Relaxed structures: Mo(110) on HfSiO4(101) (zircon structure)

The metal film is strained to fit the substrate, and the learned potential PET-MAD placed it. DFT then relaxed the substrate's upper half and the film's two nearest planes, with the rest of the film rigid.

The substrate's slab alone (12 Hf, 48 O and 12 Si atoms), relaxed in r2SCAN+rVV10:
72
Lattice="5.5184 0 0 0.684 15.8336 0 0 0 27.0705" pbc="T T F"
O 4.933 0.012 5.5
O 1.772 3.197 5.501
O 3.321 5.29 5.5
O 5.679 8.475 5.501
O 1.71 10.568 5.5
O 4.067 13.753 5.501
Hf 0.787 1.461 5.626
Hf 4.694 6.739 5.626
Hf 3.083 12.017 5.626
O 4.683 2.662 5.895
O 3.071 7.94 5.895
O 1.46 13.218 5.895
Si 2.073 4.594 6.246
Si 0.461 9.872 6.246
Si 4.369 15.15 6.246
O 2.343 0.309 6.289
O 0.731 5.587 6.289
O 4.638 10.865 6.289
Si 4.738 2.62 7.476
Si 3.127 7.898 7.476
Si 1.516 13.176 7.476
O 0.556 1.631 7.64
O 4.463 6.909 7.64
O 2.851 12.187 7.64
O 2.191 4.507 7.919
O 0.579 9.785 7.919
O 4.486 15.063 7.919
O 3.47 2.039 8.279
O 4.924 4.003 8.279
O 1.858 7.317 8.279
O 3.313 9.281 8.279
O 5.765 12.595 8.279
O 1.701 14.559 8.279
Hf 2.064 0.515 8.593
Hf 0.452 5.793 8.593
Hf 4.359 11.071 8.593
Hf 3.125 3.814 9.654
Hf 1.514 9.092 9.654
Hf 5.421 14.37 9.654
O 0.3 0.299 9.977
O 1.755 2.265 9.977
O 4.207 5.577 9.977
O 5.662 7.543 9.977
O 2.595 10.855 9.977
O 4.05 12.821 9.977
O 1.421 5.075 10.364
O 5.328 10.353 10.364
O 3.717 15.631 10.364
O 4.656 2.681 10.62
O 3.045 7.959 10.62
O 1.433 13.237 10.62
Si 0.475 1.691 10.771
Si 4.382 6.969 10.771
Si 2.771 12.246 10.771
O 2.875 3.999 11.986
Si 1.54 4.987 12.047
O 1.264 9.277 11.986
Si 5.446 10.265 12.047
O 5.171 14.554 11.986
Si 3.835 15.543 12.047
O 0.538 1.644 12.353
O 4.445 6.921 12.353
O 2.834 12.199 12.353
Hf 4.435 2.844 12.629
Hf 2.824 8.122 12.629
Hf 1.212 13.4 12.629
O 3.449 1.109 12.782
O 0.287 4.293 12.782
O 1.838 6.387 12.782
O 4.194 9.571 12.782
O 5.745 11.665 12.782
O 2.583 14.849 12.782

The strained film alone (48 Mo atoms), relaxed in r2SCAN+rVV10:
48
Lattice="5.5184 0 0 0.684 15.8336 0 0 0 27.0705" pbc="T T F"
Mo 0.727 2.116 15.178
Mo 3.486 2.116 15.178
Mo 1.761 4.755 15.178
Mo 4.52 4.755 15.178
Mo 2.795 7.394 15.178
Mo 5.554 7.394 15.178
Mo 1.069 10.033 15.178
Mo 3.828 10.033 15.178
Mo 2.103 12.671 15.178
Mo 4.862 12.671 15.178
Mo 3.137 15.31 15.178
Mo 5.896 15.31 15.178
Mo 1.591 0.796 17.244
Mo 4.35 0.796 17.244
Mo 2.625 3.435 17.244
Mo 5.384 3.435 17.244
Mo 0.899 6.074 17.244
Mo 3.658 6.074 17.244
Mo 1.933 8.713 17.244
Mo 4.692 8.713 17.244
Mo 2.967 11.352 17.244
Mo 5.726 11.352 17.244
Mo 1.241 13.991 17.244
Mo 4 13.991 17.244
Mo 0.728 2.117 19.437
Mo 3.487 2.117 19.437
Mo 1.762 4.756 19.437
Mo 4.521 4.756 19.437
Mo 2.796 7.394 19.437
Mo 5.555 7.394 19.437
Mo 1.07 10.033 19.437
Mo 3.829 10.033 19.437
Mo 2.104 12.672 19.437
Mo 4.863 12.672 19.437
Mo 3.138 15.311 19.437
Mo 5.897 15.311 19.437
Mo 1.591 0.797 21.66
Mo 4.35 0.797 21.66
Mo 2.625 3.436 21.66
Mo 5.384 3.436 21.66
Mo 0.899 6.075 21.66
Mo 3.658 6.075 21.66
Mo 1.933 8.714 21.66
Mo 4.692 8.714 21.66
Mo 2.967 11.353 21.66
Mo 5.726 11.353 21.66
Mo 1.241 13.992 21.66
Mo 4 13.992 21.66
